Relaxed structures from a DFT study of interstitial C in AlN (P63mc)

They can include metastable forms, forms that only their symmetry keeps from distorting, and reference structures, such as a clean host or a free molecule. Many lattices were held, and may come from another functional. Learned potentials proposed many of the starting structures, and made any amorphous part.

A supercell with the defect (80 Al, 1 C and 80 N atoms, charge +4), relaxed in r2SCAN:
161
Lattice="-12.4285 0 0 6.2142 -5.3817 9.9579 -1.5536 13.4542 0" pbc="T T T"
Al -10.862 4.535 0.006
Al -7.752 4.507 0.003
Al -1.564 4.542 0.007
Al -9.308 7.179 0.007
Al -6.223 7.173 0.006
Al -10.838 9.835 0.008
Al -4.699 9.835 0.009
Al -7.767 9.856 0.003
Al -9.288 12.536 0.007
Al -6.248 12.538 0.008
Al -9.119 1.914 0.072
Al -3.311 1.92 0.071
Al -12.429 2.035 0.125
Al -1.554 9.612 0.078
Al -12.233 12.44 0.123
Al -3.303 12.441 0.125
N -10.863 -0.903 1.932
N -7.773 -0.897 1.896
N -4.654 -0.897 1.897
N -1.565 -0.903 1.932
N -9.339 1.783 1.885
N -6.213 1.783 1.887
N -3.088 1.784 1.882
N 0 1.812 1.93
N -10.881 4.485 1.895
N -7.773 4.47 1.897
N -4.653 4.473 1.889
N -1.549 4.492 1.894
N -9.321 7.174 1.911
N -6.213 7.169 1.91
N -3.104 7.189 1.89
N -0.004 7.191 1.89
N -10.874 9.874 1.903
N -7.767 9.869 1.909
N -4.662 9.873 1.903
N -1.554 9.889 1.889
Al -10.874 0.902 2.535
Al -7.756 0.884 2.51
Al -4.67 0.884 2.509
Al -1.556 0.901 2.535
Al -9.331 3.607 2.506
Al -6.21 3.584 2.488
Al -3.097 3.609 2.507
Al -0.003 3.631 2.541
Al -10.882 6.285 2.483
Al -7.768 6.269 2.483
Al -4.652 6.272 2.479
Al -1.554 6.291 2.492
Al -9.318 8.967 2.487
Al -6.216 8.964 2.486
Al -3.127 8.966 2.508
Al 0.019 8.968 2.508
Al -10.843 11.646 2.541
Al -4.692 11.644 2.541
Al -7.767 11.663 2.488
Al -1.554 11.658 2.537
N -9.321 -1.787 4.415
N -6.214 -1.769 4.379
N -3.107 -1.789 4.415
N 0 -1.791 4.406
N -7.772 0.906 4.39
N -4.654 0.904 4.389
N -1.552 0.897 4.4
N 1.551 0.899 4.402
N -9.328 3.582 4.392
N -6.21 3.584 4.384
N -3.099 3.581 4.387
N -0.003 3.589 4.409
N -7.768 6.266 4.395
N -4.642 6.267 4.372
N -1.553 6.278 4.384
N 1.536 6.271 4.375
N -9.329 8.977 4.399
N -6.205 8.975 4.398
N -3.101 8.975 4.395
N -0.006 8.976 4.395
Al -9.343 7.162 4.908
Al -6.191 7.159 4.906
Al -7.767 9.895 4.912
Al -7.765 -0.882 4.985
Al -4.662 -0.883 4.985
Al -1.553 -0.891 5.003
Al 1.551 -0.891 5.002
Al -9.323 1.795 4.994
Al -6.21 1.796 4.981
Al -3.105 1.798 4.995
Al -0.003 1.8 5.002
Al -7.765 4.462 4.955
Al -4.653 4.476 4.969
Al -1.557 4.489 4.99
Al 1.548 4.483 4.983
Al -3.099 7.17 4.969
Al -0.009 7.171 4.972
Al -4.646 9.873 4.97
Al -1.554 9.868 4.994
Al 1.539 9.875 4.969
N -6.213 -3.562 6.825
N -9.339 7.166 6.822
N -6.195 7.165 6.82
N -3.107 -3.588 6.896
N 0 -3.589 6.891
N 3.107 -3.586 6.896
N -7.77 -0.885 6.881
N -4.658 -0.888 6.881
N -1.553 -0.898 6.894
N 1.552 -0.897 6.893
N -6.213 1.798 6.88
N -3.102 1.794 6.883
N -0.002 1.791 6.888
N 3.104 1.798 6.887
N -7.768 4.483 6.887
N -4.655 4.479 6.871
N -1.554 4.485 6.883
N 1.55 4.481 6.879
N -3.103 7.176 6.871
N -0.004 7.177 6.873
Al -7.767 6.283 7.236
Al -9.315 8.968 7.241
Al -6.22 8.966 7.242
Al -6.214 -1.764 7.433
Al -6.2 3.586 7.445
Al -4.64 6.263 7.425
Al 1.533 6.267 7.429
Al -3.101 8.958 7.447
Al -0.006 8.959 7.447
Al -3.11 -1.779 7.452
Al -0.001 -1.792 7.471
Al 3.11 -1.776 7.451
Al -7.768 0.912 7.463
Al -4.654 0.91 7.463
Al -1.553 0.901 7.474
Al 1.548 0.902 7.469
Al -3.099 3.583 7.467
Al -0.008 3.582 7.468
Al 3.094 3.587 7.451
Al -1.554 6.271 7.458
C -7.769 8.08 9.22
N -5.018 -4.685 9.286
N 5.018 -4.685 9.288
N -6.215 -1.718 9.343
N -4.609 6.245 9.34
N 1.502 6.246 9.342
N -7.768 6.701 9.283
N -1.563 -4.504 9.359
N 1.564 -4.502 9.359
N -3.122 -1.791 9.362
N -0.001 -1.807 9.374
N 3.123 -1.784 9.36
N -4.649 0.916 9.365
N -1.554 0.894 9.375
N 1.547 0.901 9.369
N 4.657 0.93 9.365
N -6.202 3.606 9.358
N -3.096 3.58 9.37
N -0.009 3.576 9.371
N 3.094 3.606 9.361
N -1.553 6.27 9.363
Al 0 -3.592 9.955
Al 1.535 -0.873 9.957
Al -6.197 1.781 9.955
Al 3.086 1.78 9.957
